Relaxed structures from a DFT study of Ta in place of Hf at the 180° domain wall on (100) in polar orthorhombic (Pca21) Hf0.5Zr0.5O2

They can include metastable forms and reference structures, such as a clean host or a free molecule. Learned potentials proposed many of the starting structures, and made any amorphous part.

The defect with the wall at one place (Hf31O128TaZr32, charge +1), relaxed in r2SCAN+rVV10:
192
Lattice="5.0629 5.039 0 -5.0629 5.039 0 -0.0854 -0.0874 41.9046" pbc="T T T"
Hf -4.97 4.948 0.167
Hf 0.093 4.948 0.167
O -2.848 5.794 0.576
O 2.215 5.794 0.575
O -1.243 3.443 1.245
O -1.244 8.482 1.245
O 1.272 3.604 1.356
O 1.272 8.643 1.355
O -0.494 0.815 1.913
O -0.494 5.854 1.913
Zr -2.436 4.917 2.448
Zr 2.627 4.917 2.448
Hf 0.052 2.58 2.78
Hf 0.052 7.619 2.78
O -3.122 6.666 3.221
O 1.942 6.666 3.22
O -1.188 3.954 3.848
O 3.875 3.954 3.849
O -3.74 3.941 3.988
O 1.323 3.941 3.988
O -0.614 1.577 4.508
O -0.614 6.616 4.508
Zr -2.472 2.569 5.059
Zr -2.472 7.608 5.059
Hf 0.059 4.909 5.397
Hf 0.059 9.948 5.397
O -3.163 5.884 5.876
O 1.9 5.884 5.876
O -1.201 3.539 6.454
O -1.201 8.578 6.454
O 1.314 3.542 6.619
O 1.314 8.58 6.619
O -0.628 0.871 7.136
O -0.628 5.91 7.136
Zr -2.479 4.916 7.682
Zr 2.584 4.916 7.682
Hf 0.049 2.573 8.017
Hf 0.049 7.612 8.017
O -3.175 6.636 8.51
O 1.888 6.636 8.51
O -1.211 3.938 9.078
O 3.852 3.938 9.078
O -3.758 3.943 9.242
O 1.305 3.943 9.242
O -0.634 1.571 9.768
O -0.634 6.61 9.768
Zr -2.491 2.562 10.302
Zr 2.572 2.562 10.302
Hf 0.042 4.905 10.639
Hf 0.042 9.944 10.639
O -3.177 5.876 11.136
O 1.886 5.876 11.136
O -1.22 3.541 11.704
O -1.22 8.58 11.704
O 1.294 3.529 11.857
O 1.294 8.568 11.857
O -0.628 0.856 12.415
O -0.628 5.894 12.415
Zr -2.498 4.909 12.922
Zr 2.565 4.909 12.922
Hf 0.037 2.574 13.259
Hf 0.037 7.613 13.259
O -3.155 6.662 13.74
O 1.908 6.662 13.74
O -1.239 3.915 14.337
O 3.824 3.915 14.337
O -3.787 3.967 14.451
O 1.276 3.967 14.45
O -0.545 1.615 15.095
O -0.545 6.654 15.095
Zr -2.518 2.553 15.532
Zr 2.544 2.553 15.532
Hf 0.052 4.884 15.862
Hf 0.052 9.923 15.862
O -2.898 5.736 16.258
O 2.165 5.736 16.258
O 1.18 3.327 17.02
O -1.337 3.656 17.013
O 1.18 8.366 17.021
O -1.337 8.695 17.014
O 0.16 0.721 17.745
O 0.161 5.761 17.745
Zr -2.737 4.897 18.144
Zr 2.326 4.897 18.143
Hf -0.176 2.563 18.47
Hf -0.176 7.603 18.469
O -2.147 6.694 18.9
O 2.916 6.693 18.901
O -3.971 3.972 19.581
O 1.092 3.972 19.578
O -1.427 3.927 19.7
O 3.636 3.926 19.703
O 0.456 1.611 20.262
O 0.456 6.652 20.261
Zr 2.346 2.57 20.744
Zr 2.346 7.609 20.744
Hf -0.174 4.908 21.08
Hf 4.889 4.905 21.083
O -2.034 5.875 21.582
O 3.03 5.876 21.585
O 1.085 3.542 22.172
O 1.085 8.578 22.183
O -1.434 3.539 22.328
O -1.432 8.58 22.338
O 0.503 0.859 22.863
O 0.499 5.903 22.864
Zr -2.703 4.919 23.363
Zr 2.358 4.918 23.366
Hf -0.164 2.576 23.693
Hf -0.165 7.618 23.71
O -2.007 6.637 24.23
O 3.058 6.633 24.234
O -3.963 3.94 24.811
O 1.091 3.933 24.782
O -1.419 3.942 24.949
O 3.638 3.936 24.979
O 0.512 1.581 25.478
O 0.531 6.609 25.483
Zr 2.356 2.557 25.991
Zr 2.38 7.588 25.993
Hf -0.167 4.905 26.303
Hf 4.918 4.907 26.332
O -2.007 5.872 26.834
O 3.068 5.86 26.864
O 1.114 3.608 27.41
O 1.084 8.549 27.449
O -1.414 3.543 27.569
O -1.37 8.539 27.629
O 0.562 0.895 28.071
O 0.494 6.01 28.118
Zr -2.666 4.938 28.616
Zr 2.414 4.917 28.649
Hf -0.141 2.588 28.958
Ta -0.124 7.617 28.968
O -1.886 6.666 29.43
O 3.101 6.633 29.472
O -3.979 3.892 29.958
O 1.112 3.969 30.023
O 3.689 3.928 30.169
O -1.419 3.955 30.185
O 0.601 1.554 30.664
O 0.494 6.655 30.655
Zr -2.668 2.578 31.267
Zr 2.402 2.581 31.274
Hf -0.146 4.916 31.599
Hf 4.923 4.938 31.6
O -1.977 5.898 32.063
O 3.087 5.892 32.056
O 1.116 3.55 32.634
O 1.116 8.607 32.612
O -1.397 3.556 32.795
O -1.399 8.599 32.802
O 0.538 0.892 33.31
O 0.555 5.942 33.285
Zr -2.673 4.928 33.893
Zr 2.393 4.925 33.896
Hf -0.142 2.584 34.23
Hf -0.144 7.622 34.222
O -1.98 6.651 34.685
O 3.08 6.652 34.684
O -3.95 3.951 35.25
O 1.113 3.956 35.257
O -1.402 3.955 35.419
O 3.662 3.953 35.422
O 0.537 1.581 35.946
O 0.535 6.617 35.939
Zr -2.675 2.58 36.512
Zr 2.39 2.581 36.515
Hf -0.143 4.922 36.852
Hf 4.92 4.922 36.852
O -1.993 5.887 37.312
O 3.07 5.886 37.311
O 1.116 3.556 37.888
O 1.116 8.595 37.884
O -1.405 3.537 38.023
O -1.404 8.577 38.024
O 0.492 0.856 38.607
O 0.493 5.896 38.605
Zr -2.653 4.915 39.13
Zr 2.41 4.916 39.131
Hf -0.175 2.584 39.464
Hf -0.175 7.623 39.465
O -2.132 6.722 39.901
O 2.931 6.722 39.901
O -3.871 3.863 40.523
O 1.192 3.863 40.523
O -1.327 4.079 40.623
O 3.736 4.078 40.624
O 0.158 1.668 41.26
O 0.158 6.707 41.26
Zr -2.662 2.532 41.746
Zr 2.401 2.532 41.746

The defect with the wall at one place (Hf31O128TaZr32, charge +1), relaxed in r2SCAN+rVV10:
192
Lattice="5.0629 5.039 0 -5.0629 5.039 0 -0.0854 -0.0874 41.9046" pbc="T T T"
Hf -4.944 4.933 0.151
Hf 0.119 4.933 0.151
O -2.808 5.782 0.594
O 2.254 5.781 0.594
O -1.22 3.423 1.26
O -1.22 8.462 1.262
O 1.297 3.591 1.37
O 1.297 8.631 1.371
O -0.458 0.794 1.933
O -0.458 5.833 1.933
Zr -2.404 4.902 2.429
Zr 2.658 4.902 2.429
Hf 0.08 2.566 2.763
Hf 0.08 7.606 2.763
O -3.091 6.649 3.244
O 1.972 6.65 3.243
O -1.158 3.936 3.86
O 3.905 3.937 3.863
O -3.709 3.929 4.005
O 1.354 3.93 4.002
O -0.582 1.565 4.53
O -0.582 6.605 4.53
Zr -2.441 2.552 5.039
Zr -2.441 7.591 5.039
Hf 0.088 4.893 5.381
Hf 0.088 9.929 5.383
O -3.136 5.874 5.903
O 1.928 5.873 5.9
O -1.172 3.53 6.463
O -1.172 8.566 6.474
O 1.346 3.524 6.629
O 1.345 8.566 6.64
O -0.601 0.852 7.157
O -0.596 5.895 7.158
Zr -2.448 4.907 7.667
Zr 2.613 4.907 7.663
Hf 0.075 2.563 7.992
Hf 0.075 7.604 8.009
O -3.154 6.618 8.541
O 1.912 6.621 8.536
O -1.18 3.92 9.079
O 3.874 3.926 9.108
O -3.727 3.923 9.28
O 1.33 3.93 9.251
O -0.606 1.567 9.776
O -0.624 6.595 9.781
Zr -2.446 2.545 10.293
Zr -2.47 7.577 10.294
Hf 0.077 4.893 10.603
Hf 0.055 9.935 10.631
O 1.915 5.862 11.137
O -3.159 5.85 11.167
O -1.204 3.598 11.71
O -1.173 8.539 11.747
O 1.325 3.532 11.87
O 1.28 8.529 11.93
O -0.653 0.886 12.37
O -0.586 6 12.417
Zr 2.577 4.928 12.917
Zr -2.505 4.906 12.95
Hf 0.051 2.577 13.259
Ta 0.034 7.605 13.268
O 1.795 6.656 13.731
O -3.192 6.622 13.774
O 3.89 3.881 14.257
O -1.201 3.96 14.323
O -3.779 3.919 14.471
O 1.33 3.945 14.487
O -0.694 1.544 14.963
O -0.585 6.645 14.954
Zr -2.492 2.573 15.576
Zr 2.578 2.57 15.569
Hf -5.012 4.93 15.9
Hf 0.057 4.908 15.899
O -3.179 5.886 16.358
O 1.885 5.892 16.365
O -1.206 3.542 16.934
O -1.206 8.6 16.911
O 1.308 3.551 17.099
O 1.31 8.594 17.106
O -0.631 0.886 17.608
O -0.649 5.937 17.582
Zr -2.481 4.919 18.198
Zr 2.584 4.923 18.195
Hf 0.051 2.577 18.529
Hf 0.053 7.614 18.522
O -3.175 6.643 18.987
O 1.885 6.642 18.988
O 3.861 3.945 19.55
O -1.203 3.951 19.557
O -3.751 3.943 19.731
O 1.313 3.944 19.728
O -0.637 1.571 20.236
O -0.634 6.608 20.23
Zr -2.48 2.575 20.82
Zr 2.585 2.574 20.817
Hf -5.008 4.919 21.15
Hf 0.055 4.919 21.151
O -3.171 5.891 21.616
O 1.891 5.891 21.617
O -1.202 3.548 22.184
O -1.202 8.587 22.181
O 1.313 3.549 22.353
O 1.313 8.589 22.355
O -0.625 0.881 22.872
O -0.627 5.922 22.87
Zr -2.478 4.921 23.441
Zr 2.585 4.921 23.44
Hf 0.059 2.578 23.774
Hf 0.059 7.617 23.774
O 1.903 6.65 24.241
O -3.16 6.65 24.241
O -1.201 3.948 24.813
O 3.862 3.947 24.812
O -3.75 3.952 24.971
O 1.313 3.952 24.971
O -0.607 1.587 25.519
O -0.607 6.626 25.519
Zr -2.475 2.578 26.06
Zr 2.588 2.578 26.06
Hf -4.999 4.915 26.396
Hf 0.064 4.915 26.395
O -3.127 5.86 26.846
O 1.936 5.86 26.847
O -1.21 3.567 27.445
O -1.21 8.606 27.444
O 1.304 3.522 27.565
O 1.304 8.561 27.565
O -0.514 0.833 28.201
O -0.514 5.872 28.201
Zr -2.487 4.928 28.671
Zr 2.576 4.928 28.671
Hf 0.09 2.598 28.998
Hf 0.09 7.637 28.998
O -2.867 6.785 29.365
O 2.196 6.785 29.365
O -1.302 3.822 30.12
O 3.76 3.822 30.12
O -3.849 4.152 30.135
O 1.214 4.151 30.135
O 0.194 1.715 30.855
O 0.193 6.754 30.855
Zr -2.695 2.577 31.281
Zr 2.368 2.577 31.281
Hf -0.139 4.913 31.607
Hf 4.924 4.913 31.607
O -2.11 5.816 32.003
O 2.953 5.817 32.003
O 1.131 3.5 32.694
O 1.131 8.539 32.694
O -1.387 3.548 32.807
O -1.387 8.587 32.807
O 0.494 0.824 33.37
O 0.494 5.863 33.37
Zr -2.676 4.9 33.881
Zr 2.387 4.9 33.881
Hf -0.137 2.566 34.218
Hf -0.137 7.605 34.218
O -2 6.641 34.682
O 3.063 6.641 34.682
O -3.937 3.934 35.291
O 1.126 3.934 35.291
O -1.39 3.935 35.434
O 3.672 3.935 35.434
O 0.532 1.572 35.978
O 0.532 6.611 35.978
Zr -2.664 2.557 36.496
Zr 2.399 2.557 36.496
Hf -0.125 4.894 36.84
Hf -0.125 9.933 36.84
O -1.981 5.862 37.326
O 3.082 5.862 37.326
O 1.136 3.533 37.911
O 1.136 8.572 37.911
O -1.386 3.51 38.036
O -1.386 8.55 38.036
O 0.511 0.828 38.63
O 0.512 5.867 38.63
Zr -2.632 4.896 39.111
Zr 2.431 4.896 39.111
Hf -0.147 2.565 39.45
Hf -0.147 7.604 39.45
O -2.102 6.697 39.92
O 2.961 6.697 39.921
O -3.849 3.85 40.54
O 1.214 3.85 40.54
O -1.306 4.056 40.639
O 3.756 4.056 40.64
O 0.199 1.656 41.277
O 0.198 6.695 41.277
Zr -2.636 2.519 41.726
Zr 2.427 2.519 41.726

The defect with the wall at one place (Hf31O128TaZr32, charge +1), relaxed in r2SCAN+rVV10:
192
Lattice="5.0629 5.039 0 -5.0629 5.039 0 -0.0854 -0.0874 41.9046" pbc="T T T"
Hf -4.968 4.945 0.163
Hf 0.095 4.945 0.163
O -2.842 5.792 0.583
O 2.222 5.792 0.583
O -1.243 3.438 1.252
O -1.243 8.477 1.252
O 1.272 3.602 1.362
O 1.273 8.641 1.362
O -0.489 0.81 1.921
O -0.489 5.849 1.921
Zr -2.433 4.914 2.443
Zr 2.63 4.914 2.443
Hf 0.054 2.578 2.776
Hf 0.054 7.617 2.775
O -3.119 6.662 3.23
O 1.944 6.662 3.229
O -1.186 3.949 3.855
O 3.877 3.949 3.855
O -3.737 3.939 3.995
O 1.325 3.939 3.995
O -0.611 1.574 4.517
O -0.611 6.613 4.517
Zr -2.47 2.564 5.054
Zr -2.47 7.603 5.054
Hf 0.061 4.904 5.394
Hf 0.06 9.943 5.394
O -3.161 5.881 5.886
O 1.902 5.881 5.885
O -1.2 3.537 6.461
O -1.2 8.575 6.461
O 1.316 3.536 6.625
O 1.316 8.575 6.625
O -0.626 0.866 7.145
O -0.626 5.905 7.146
Zr -2.478 4.913 7.677
Zr 2.585 4.913 7.677
Hf 0.049 2.571 8.013
Hf 0.049 7.61 8.014
O -3.175 6.632 8.52
O 1.888 6.632 8.52
O -1.211 3.933 9.084
O 3.852 3.934 9.085
O -3.758 3.942 9.248
O 1.305 3.942 9.248
O -0.633 1.569 9.778
O -0.633 6.608 9.778
Zr -2.49 2.558 10.297
Zr -2.49 7.597 10.297
Hf 0.041 4.9 10.636
Hf 0.041 9.939 10.636
O -3.178 5.873 11.146
O 1.885 5.873 11.146
O -1.22 3.538 11.712
O -1.22 8.577 11.712
O 1.294 3.523 11.863
O 1.294 8.563 11.864
O -0.628 0.851 12.426
O -0.628 5.89 12.425
Zr -2.499 4.907 12.917
Zr 2.564 4.907 12.917
Hf 0.036 2.573 13.256
Hf 0.036 7.611 13.256
O 1.906 6.658 13.75
O -3.158 6.658 13.75
O -1.24 3.911 14.345
O 3.824 3.913 14.346
O -3.787 3.964 14.458
O 1.275 3.967 14.455
O -0.547 1.612 15.107
O -0.545 6.654 15.103
Zr -2.52 2.549 15.528
Zr 2.545 2.55 15.526
Hf 0.047 4.882 15.859
Hf 0.051 9.919 15.86
O -2.896 5.733 16.266
O 2.162 5.734 16.27
O 1.18 3.324 17.02
O -1.339 3.65 17.018
O 1.181 8.362 17.033
O -1.338 8.692 17.025
O 0.164 0.71 17.756
O 0.15 5.758 17.752
Zr -2.737 4.894 18.141
Zr 2.326 4.89 18.141
Hf -0.173 2.558 18.457
Hf -0.177 7.6 18.473
O -2.152 6.693 18.909
O 2.92 6.684 18.913
O -3.962 3.969 19.604
O 1.09 3.963 19.573
O -1.421 3.92 19.698
O 3.637 3.914 19.726
O 0.449 1.616 20.264
O 0.47 6.641 20.264
Zr 2.334 2.562 20.746
Zr 2.358 7.591 20.745
Hf -0.181 4.901 21.057
Hf 4.903 4.905 21.087
O 3.03 5.847 21.591
O -2.043 5.86 21.56
O 1.1 3.601 22.176
O 1.071 8.541 22.215
O -1.428 3.546 22.32
O -1.383 8.542 22.378
O 0.538 0.885 22.831
O 0.47 6.001 22.874
Zr -2.682 4.937 23.366
Zr 2.399 4.915 23.399
Hf -0.152 2.589 23.711
Ta -0.135 7.617 23.72
O 3.084 6.635 24.215
O -1.904 6.667 24.174
O -3.988 3.895 24.715
O 1.103 3.973 24.779
O 3.679 3.927 24.919
O -1.43 3.953 24.937
O 0.588 1.558 25.417
O 0.48 6.658 25.406
Zr -2.678 2.578 26.018
Zr 2.392 2.581 26.025
Hf -0.155 4.915 26.35
Hf 4.915 4.937 26.35
O -1.985 5.899 26.814
O 3.08 5.893 26.805
O 1.108 3.549 27.386
O 1.109 8.605 27.364
O -1.405 3.559 27.549
O -1.407 8.602 27.555
O 0.552 5.943 28.031
O 0.534 0.892 28.058
Zr -2.681 4.929 28.645
Zr 2.385 4.926 28.647
Hf -0.147 2.583 28.979
Hf -0.148 7.621 28.972
O -1.98 6.647 29.438
O 3.081 6.648 29.437
O -3.956 3.951 30.001
O 1.108 3.957 30.007
O -1.408 3.949 30.179
O 3.656 3.948 30.181
O 0.544 1.576 30.684
O 0.541 6.612 30.677
Zr -2.678 2.577 31.267
Zr 2.387 2.578 31.27
Hf -0.147 4.923 31.6
Hf 4.916 4.924 31.599
O -1.981 5.897 32.068
O 3.082 5.896 32.067
O 1.11 3.551 32.634
O 1.11 8.591 32.631
O -1.405 3.554 32.806
O -1.405 8.593 32.807
O 0.54 0.887 33.316
O 0.541 5.928 33.314
Zr -2.675 4.924 33.891
Zr 2.388 4.924 33.891
Hf -0.147 2.58 34.224
Hf -0.147 7.619 34.224
O -1.984 6.647 34.695
O 3.079 6.647 34.695
O -3.951 3.948 35.261
O 1.112 3.948 35.262
O -1.403 3.952 35.428
O 3.66 3.952 35.428
O 0.534 1.578 35.954
O 0.534 6.617 35.954
Zr -2.676 2.576 36.51
Zr 2.387 2.576 36.51
Hf -0.143 4.917 36.849
Hf 4.92 4.917 36.849
O -1.992 5.883 37.321
O 3.071 5.883 37.321
O 1.116 3.553 37.894
O 1.116 8.592 37.894
O -1.405 3.532 38.03
O -1.405 8.571 38.03
O 0.495 0.852 38.615
O 0.495 5.89 38.615
Zr -2.652 4.912 39.126
Zr 2.411 4.912 39.126
Hf -0.173 2.581 39.461
Hf -0.172 7.62 39.461
O -2.127 6.716 39.911
O 2.935 6.716 39.91
O -3.871 3.862 40.529
O 1.192 3.861 40.529
O -1.327 4.073 40.631
O 3.736 4.073 40.631
O 0.165 1.666 41.267
O 0.167 6.705 41.267
Zr -2.661 2.53 41.741
Zr 2.402 2.53 41.741

The defect with the wall at one place (Hf31O128TaZr32, charge +1), relaxed in r2SCAN+rVV10:
192
Lattice="5.0629 5.039 0 -5.0629 5.039 0 -0.0854 -0.0874 41.9046" pbc="T T T"
Hf -4.965 4.945 0.164
Hf 0.097 4.945 0.164
O -2.839 5.793 0.583
O 2.224 5.792 0.583
O -1.24 3.439 1.252
O -1.239 8.478 1.252
O 1.276 3.603 1.362
O 1.277 8.642 1.362
O -0.486 0.811 1.921
O -0.486 5.85 1.921
Zr -2.429 4.915 2.442
Zr 2.634 4.916 2.443
Hf 0.058 2.579 2.775
Hf 0.058 7.618 2.775
O -3.115 6.664 3.23
O 1.948 6.664 3.229
O -1.181 3.952 3.854
O 3.882 3.952 3.854
O -3.733 3.94 3.995
O 1.33 3.94 3.995
O -0.607 1.576 4.517
O -0.607 6.616 4.516
Zr -2.464 2.567 5.053
Zr -2.464 7.606 5.053
Hf 0.066 4.907 5.393
Hf 0.066 9.946 5.393
O -3.157 5.885 5.886
O 1.906 5.885 5.885
O -1.194 3.54 6.459
O -1.194 8.579 6.459
O 1.322 3.541 6.626
O 1.322 8.579 6.626
O -0.621 0.87 7.143
O -0.622 5.909 7.143
Zr -2.471 4.918 7.677
Zr 2.592 4.918 7.676
Hf 0.055 2.574 8.012
Hf 0.055 7.613 8.012
O -3.172 6.634 8.521
O 1.891 6.634 8.521
O -1.203 3.938 9.082
O 3.86 3.938 9.082
O -3.75 3.943 9.252
O 1.313 3.944 9.252
O -0.633 1.571 9.771
O -0.633 6.61 9.771
Zr -2.482 2.563 10.298
Zr -2.482 7.602 10.298
Hf 0.046 4.906 10.634
Hf 0.046 9.945 10.634
O -3.18 5.884 11.151
O 1.882 5.884 11.151
O -1.213 3.544 11.709
O -1.213 8.583 11.709
O 1.303 3.533 11.874
O 1.303 8.573 11.876
O -0.637 0.868 12.406
O -0.637 5.907 12.406
Zr -2.492 4.917 12.919
Zr 2.571 4.916 12.918
Hf 0.039 2.575 13.257
Hf 0.039 7.613 13.258
O -3.182 6.64 13.774
O 1.883 6.64 13.776
O -1.222 3.934 14.338
O 3.841 3.935 14.339
O -3.769 3.95 14.491
O 1.292 3.953 14.488
O -0.63 1.583 15.055
O -0.628 6.623 15.054
Zr -2.5 2.565 15.539
Zr 2.562 2.566 15.538
Hf 0.034 4.901 15.879
Hf 0.036 9.938 15.877
O -3.155 5.852 16.377
O 1.902 5.854 16.384
O -1.242 3.563 16.971
O -1.24 8.596 16.976
O 1.273 3.504 17.077
O 1.276 8.546 17.089
O -0.537 0.807 17.732
O -0.553 5.864 17.737
Zr 2.549 4.914 18.148
Zr -2.524 4.927 18.154
Hf 0.036 2.591 18.474
Hf 0.055 7.63 18.486
O -2.922 6.777 18.899
O 2.204 6.78 18.893
O -1.337 3.832 19.645
O 1.176 4.146 19.637
O 3.724 3.798 19.663
O -3.878 4.143 19.672
O 0.131 1.725 20.377
O 0.201 6.745 20.37
Zr 2.304 2.58 20.766
Zr 2.335 7.598 20.77
Hf -0.181 4.912 21.07
Hf 4.892 4.915 21.096
O -2.145 5.824 21.509
O 2.913 5.787 21.54
O 1.096 3.561 22.206
O 1.076 8.503 22.246
O -1.429 3.564 22.32
O -1.381 8.554 22.376
O 0.493 0.848 22.855
O 0.429 5.966 22.9
Zr -2.699 4.928 23.368
Zr 2.383 4.902 23.404
Hf -0.166 2.583 23.714
Ta -0.146 7.61 23.724
O 3.056 6.636 24.194
O -1.932 6.669 24.157
O -3.997 3.894 24.728
O 1.093 3.968 24.791
O -1.438 3.943 24.938
O 3.671 3.915 24.92
O 0.568 1.557 25.423
O 0.461 6.656 25.412
Zr -2.689 2.573 26.019
Zr 2.381 2.574 26.027
Hf -0.164 4.906 26.353
Hf 4.907 4.928 26.352
O -1.999 5.889 26.809
O 3.066 5.884 26.798
O 1.1 3.54 27.392
O 1.102 8.596 27.37
O -1.413 3.551 27.55
O -1.415 8.594 27.556
O 0.542 5.935 28.034
O 0.524 0.883 28.06
Zr -2.688 4.923 28.647
Zr 2.377 4.92 28.648
Hf -0.153 2.577 28.981
Hf -0.154 7.615 28.974
O -1.987 6.641 29.438
O 3.073 6.642 29.436
O -3.961 3.946 30.004
O 1.102 3.952 30.01
O -1.413 3.943 30.181
O 3.651 3.942 30.183
O 0.538 1.571 30.686
O 0.535 6.607 30.679
Zr -2.683 2.571 31.269
Zr 2.382 2.573 31.271
Hf -0.151 4.918 31.602
Hf 4.912 4.918 31.601
O -1.985 5.892 32.069
O 3.077 5.891 32.068
O 1.106 3.547 32.636
O 1.106 8.586 32.633
O -1.409 3.549 32.807
O -1.408 8.589 32.809
O 0.536 0.882 33.318
O 0.538 5.923 33.316
Zr -2.678 4.92 33.892
Zr 2.385 4.92 33.893
Hf -0.149 2.576 34.225
Hf -0.149 7.615 34.225
O -1.986 6.643 34.697
O 3.077 6.643 34.697
O -3.953 3.944 35.263
O 1.11 3.945 35.264
O -1.405 3.949 35.43
O 3.658 3.949 35.43
O 0.533 1.575 35.956
O 0.533 6.614 35.955
Zr -2.677 2.573 36.511
Zr 2.386 2.573 36.511
Hf -0.144 4.914 36.85
Hf 4.92 4.914 36.85
O -1.992 5.881 37.322
O 3.071 5.881 37.322
O 1.116 3.551 37.896
O 1.116 8.59 37.895
O -1.405 3.53 38.031
O -1.405 8.569 38.032
O 0.495 0.85 38.616
O 0.495 5.889 38.616
Zr -2.651 4.911 39.127
Zr 2.412 4.911 39.127
Hf -0.171 2.58 39.462
Hf -0.172 7.619 39.462
O -2.127 6.715 39.911
O 2.936 6.716 39.91
O -3.869 3.86 40.531
O 1.194 3.861 40.531
O -1.325 4.073 40.632
O 3.738 4.073 40.632
O 0.166 1.666 41.268
O 0.166 6.705 41.268
Zr -2.657 2.53 41.741
Zr 2.406 2.531 41.741

The defect with the wall at one place (Hf31O128TaZr32, charge +1), relaxed in r2SCAN+rVV10:
192
Lattice="5.0629 5.039 0 -5.0629 5.039 0 -0.0854 -0.0874 41.9046" pbc="T T T"
Hf -4.964 4.945 0.163
Hf 0.099 4.945 0.162
O -2.837 5.793 0.583
O 2.225 5.792 0.583
O -1.237 3.438 1.25
O -1.237 8.477 1.25
O 1.278 3.602 1.362
O 1.279 8.641 1.362
O -0.484 0.81 1.92
O -0.484 5.849 1.921
Zr -2.426 4.913 2.442
Zr 2.637 4.913 2.442
Hf 0.062 2.577 2.775
Hf 0.061 7.616 2.775
O -3.112 6.661 3.23
O 1.952 6.661 3.229
O -1.177 3.949 3.853
O 3.886 3.949 3.853
O -3.729 3.937 3.995
O 1.334 3.937 3.995
O -0.603 1.573 4.516
O -0.603 6.612 4.517
Zr -2.46 2.563 5.053
Zr -2.46 7.602 5.054
Hf 0.071 4.904 5.393
Hf 0.071 9.943 5.394
O -3.152 5.881 5.887
O 1.911 5.881 5.886
O -1.188 3.535 6.459
O -1.188 8.574 6.459
O 1.328 3.536 6.627
O 1.328 8.575 6.627
O -0.617 0.866 7.143
O -0.617 5.905 7.144
Zr -2.464 4.912 7.678
Zr 2.599 4.912 7.678
Hf 0.062 2.568 8.013
Hf 0.061 7.607 8.013
O -3.167 6.627 8.524
O 1.897 6.626 8.523
O -1.196 3.931 9.082
O 3.867 3.931 9.083
O -3.742 3.936 9.256
O 1.321 3.936 9.256
O -0.627 1.563 9.771
O -0.627 6.602 9.771
Zr -2.474 2.555 10.301
Zr -2.475 7.594 10.3
Hf 0.054 4.9 10.636
Hf 0.054 9.939 10.636
O -3.176 5.879 11.156
O 1.887 5.879 11.156
O -1.204 3.537 11.709
O -1.204 8.576 11.709
O 1.312 3.528 11.883
O 1.312 8.568 11.883
O -0.635 0.863 12.402
O -0.635 5.902 12.402
Zr -2.483 4.909 12.923
Zr 2.58 4.908 12.923
Hf 0.045 2.565 13.26
Hf 0.046 7.604 13.26
O -3.183 6.623 13.785
O 1.88 6.624 13.784
O -1.213 3.924 14.338
O 3.85 3.924 14.34
O -3.76 3.937 14.508
O 1.303 3.938 14.505
O -0.638 1.562 15.039
O -0.638 6.602 15.037
Zr -2.493 2.552 15.544
Zr -2.493 7.59 15.544
Hf 0.038 4.895 15.883
Hf 0.039 9.931 15.885
O -3.183 5.868 16.411
O 1.88 5.869 16.411
O -1.222 3.534 16.967
O -1.222 8.571 16.972
O 1.294 3.516 17.117
O 1.293 8.555 17.128
O -0.633 0.842 17.687
O -0.631 5.884 17.683
Zr -2.5 4.901 18.169
Zr 2.563 4.9 18.163
Hf 0.034 2.568 18.496
Hf 0.032 7.605 18.513
O -3.166 6.648 19.013
O 1.9 6.647 19.024
O -1.235 3.906 19.6
O 3.818 3.904 19.613
O -3.787 3.948 19.733
O 1.275 3.955 19.704
O -0.555 1.617 20.356
O -0.569 6.631 20.352
Zr -2.509 2.537 20.786
Zr 2.534 2.536 20.782
Hf 0.06 4.871 21.094
Hf 0.039 9.927 21.108
O -2.953 5.728 21.523
O 2.197 5.709 21.526
O 1.177 3.352 22.282
O -1.347 3.709 22.269
O 1.155 8.323 22.327
O -1.302 8.631 22.305
O 0.11 0.721 22.987
O 0.161 5.881 22.974
Zr -2.754 4.922 23.409
Zr 2.39 4.892 23.415
Hf -0.182 2.58 23.729
Ta -0.157 7.595 23.733
O -2.054 6.722 24.099
O 2.925 6.701 24.147
O -3.994 3.932 24.776
O 1.106 4.016 24.816
O -1.431 3.937 24.933
O 3.681 3.897 24.912
O 0.527 1.599 25.445
O 0.407 6.691 25.429
Zr -2.702 2.586 26.022
Zr 2.368 2.588 26.024
Hf -0.17 4.911 26.354
Hf 4.902 4.932 26.354
O -2.026 5.887 26.786
O 3.043 5.88 26.773
O 1.094 3.544 27.402
O 1.094 8.597 27.386
O -1.419 3.561 27.547
O -1.421 8.604 27.552
O 0.528 5.94 28.035
O 0.509 0.885 28.064
Zr -2.696 4.931 28.645
Zr 2.37 4.927 28.644
Hf -0.158 2.586 28.98
Hf -0.159 7.626 28.973
O -1.998 6.652 29.429
O 3.062 6.653 29.427
O -3.965 3.958 30.008
O 1.098 3.962 30.012
O -1.418 3.951 30.177
O 3.646 3.951 30.179
O 0.53 1.581 30.686
O 0.527 6.618 30.678
Zr -2.688 2.579 31.266
Zr 2.377 2.58 31.269
Hf -0.155 4.925 31.6
Hf 4.908 4.925 31.599
O -1.991 5.898 32.065
O 3.071 5.898 32.064
O 1.103 3.553 32.635
O 1.103 8.591 32.633
O -1.412 3.555 32.804
O -1.412 8.595 32.805
O 0.532 0.887 33.316
O 0.533 5.928 33.314
Zr -2.682 4.926 33.89
Zr 2.382 4.926 33.891
Hf -0.152 2.582 34.223
Hf -0.152 7.621 34.223
O -1.989 6.648 34.693
O 3.074 6.649 34.693
O -3.955 3.95 35.261
O 1.108 3.95 35.262
O -1.407 3.954 35.427
O 3.656 3.954 35.427
O 0.53 1.58 35.953
O 0.53 6.619 35.952
Zr -2.678 2.577 36.509
Zr 2.385 2.577 36.509
Hf -0.145 4.918 36.848
Hf 4.919 4.918 36.848
O -1.994 5.884 37.32
O 3.069 5.884 37.32
O 1.116 3.554 37.893
O 1.116 8.593 37.893
O -1.405 3.533 38.029
O -1.405 8.572 38.029
O 0.495 0.853 38.613
O 0.495 5.892 38.613
Zr -2.651 4.913 39.125
Zr 2.411 4.913 39.125
Hf -0.171 2.582 39.461
Hf -0.171 7.621 39.461
O -2.126 6.717 39.909
O 2.937 6.717 39.909
O -3.868 3.861 40.529
O 1.195 3.861 40.529
O -1.324 4.074 40.63
O 3.739 4.074 40.63
O 0.168 1.666 41.266
O 0.168 6.705 41.266
Zr -2.656 2.53 41.74
Zr 2.407 2.53 41.74
